Relaxed surfaces of DyCu4Ag (F-43m)

Miller indices refer to the conventional cell with roughly a = 7.1 Å. A slab's termination, or an adsorbate's site, needn't be the most stable one. Unless it was free, the lattice is the bulk crystal's, which may come from another functional.

A (111) slab (2 Ag, 8 Cu and 2 Dy atoms), relaxed in RPBE with the first 6 atoms held:
12
Lattice="5.1222 0 0 -2.5611 4.4359 0 0 0 22.1322" pbc="T T F"
Cu 0 1.456 6.521
Cu -1.3 3.708 6.521
Cu 1.3 3.708 6.521
Ag 2.561 1.479 7.984
Cu 0 2.957 8.496
Dy 0 0 9.03
Cu 2.561 0.002 10.607
Cu 1.282 2.217 10.607
Cu 3.84 2.217 10.607
Ag 0 0 12.133
Cu 2.561 1.479 12.646
Dy 0 2.957 13.109

A (111) slab (2 Ag, 8 Cu and 2 Dy atoms), relaxed in RPBE with the first 6 atoms held:
12
Lattice="5.1222 0 0 -2.5611 4.4359 0 0 0 22.1322" pbc="T T F"
Dy 0 2.957 6.53
Cu 2.561 1.479 6.985
Ag 0 0 7.499
Cu 2.561 0.011 9.03
Cu 1.29 2.212 9.03
Cu 3.832 2.212 9.03
Dy 0 0 10.597
Cu 0 2.957 11.12
Ag 2.561 1.479 11.838
Cu 0 1.458 13.117
Cu -1.299 3.707 13.117
Cu 1.299 3.707 13.117

A (111) slab with C added as an adsorbate (2 Ag, 1 C, 8 Cu and 2 Dy atoms), relaxed in RPBE with the first 6 atoms held:
13
Lattice="5.1222 0 0 -2.5611 4.4359 0 0 0 22.1322" pbc="T T F"
Cu 0 1.456 6.521
Cu -1.3 3.708 6.521
Cu 1.3 3.708 6.521
Ag 2.561 1.479 7.984
Cu 0 2.957 8.496
Dy 0 0 9.03
Cu 2.599 0.002 10.602
Cu -1.247 2.237 10.614
Cu 1.301 2.25 10.602
Ag 2.457 4.376 12.105
Cu 2.624 1.515 12.609
Dy -0.04 2.934 13.341
C 1.264 0.73 13.588
